Computed properties of Rb4ZrTiBi4 (I222)

Rb4ZrTiBi4 was derived from Rb2TiSb2 (Ibam; itself a constructed crystal) by replacing 50% of the Ti by Zr in an ordered pattern, then replacing Sb by Bi.

Structure relaxed by HSE06 in our DFT code. Relaxed separately: r2SCAN (our DFT code), r2SCAN+SOC (our DFT code) and the machine-learned potential PET-OMat-S.

Computing times, on virtual CPUs of a shared AMD EPYC server
Method | k-points | One run
HSE06 (our DFT code) | 3×3×3 | 95 s on 2 CPUs
r2SCAN (our DFT code) | 5×5×5 | 2.8 min on 1 CPU
mBEEF (VASP) | 5×5×5 | not given
r2SCAN+SOC (our DFT code) | 5×5×5 | 87 s on 4 CPUs
DD-RSH-CAM (our DFT code) | 3×3×3 | 90 s on 2 CPUs
PET-OMat-S | n/a | under 1 s on 1 CPU
PBEsol+DMFT (w2dynamics) | 6×6×6 | not given
One run is the wall time to compute the 10-atom cell from scratch, at fixed geometry with those k-points, plus any analysis of its bands, orbitals and charges, which differs between methods. One run of DD-RSH-CAM (our DFT code) leaves out the run for its permittivity. Semilocal runs correct the energies, forces and stresses of HSE06 (our DFT code) for a coarse k-mesh, and a single run's time leaves them out. DMFT's k-points and times are for primitive cells, which can have fewer atoms, and one run covers its bands and all the iterations of its loop.

The HSE06 k-mesh is coarse, which can put its gap about 0.05 eV off.

The crystal is orthorhombic (I222). Its primitive cell in extended XYZ format, in Å:
10
Lattice="-4.0264 7.627 3.6258 4.0264 -7.627 3.6258 4.0264 7.627 -3.6258" pbc="T T T"
Zr 0 0 5.439
Ti 0 0 1.813
Rb 1.296 5.358 3.617
Rb 2.731 2.269 -0.009
Rb 1.296 9.896 0.009
Rb 2.731 -2.269 3.635
Bi 1.483 1.56 3.543
Bi 2.543 6.067 -0.083
Bi -2.543 6.067 3.709
Bi 6.57 1.56 0.083

Band gap (eV): HSE06 gives 0.64, r2SCAN gives 0.41, r2SCAN+SOC gives 0.31
Formation energy (eV/atom): HSE06 gives −0.410, r2SCAN gives −0.479, r2SCAN+SOC gives −0.465, PET-OMat-S gives −0.300
Volume per atom (Å³): HSE06 gives 44.54, r2SCAN gives 44.42, r2SCAN+SOC gives 44.22, PET-OMat-S gives 45.36
Bulk modulus (GPa): HSE06 gives 15, r2SCAN gives 16, PET-OMat-S gives 13
Harmonic-mean hole mass (m_e): r2SCAN gives 0.34
Shear modulus (GPa): HSE06 gives 6, r2SCAN gives 6, PET-OMat-S gives 5
Debye temperature from elasticity (K): HSE06 gives 104, r2SCAN gives 102, PET-OMat-S gives 92

In HSE06 the gap is nearly direct. Dynamical mean-field theory (PBEsol+DMFT in w2dynamics; U = 3.7 eV and J = 0.57 eV on Ti d) describes the paramagnet at 600 K. Such results depend on U and J. The paramagnet is a semimetal, or has a gap too narrow to survive at this temperature. It has no large unscreened d moment.

At 0 K, PBEsol in our DFT code finds no imaginary vibration at the zone centre.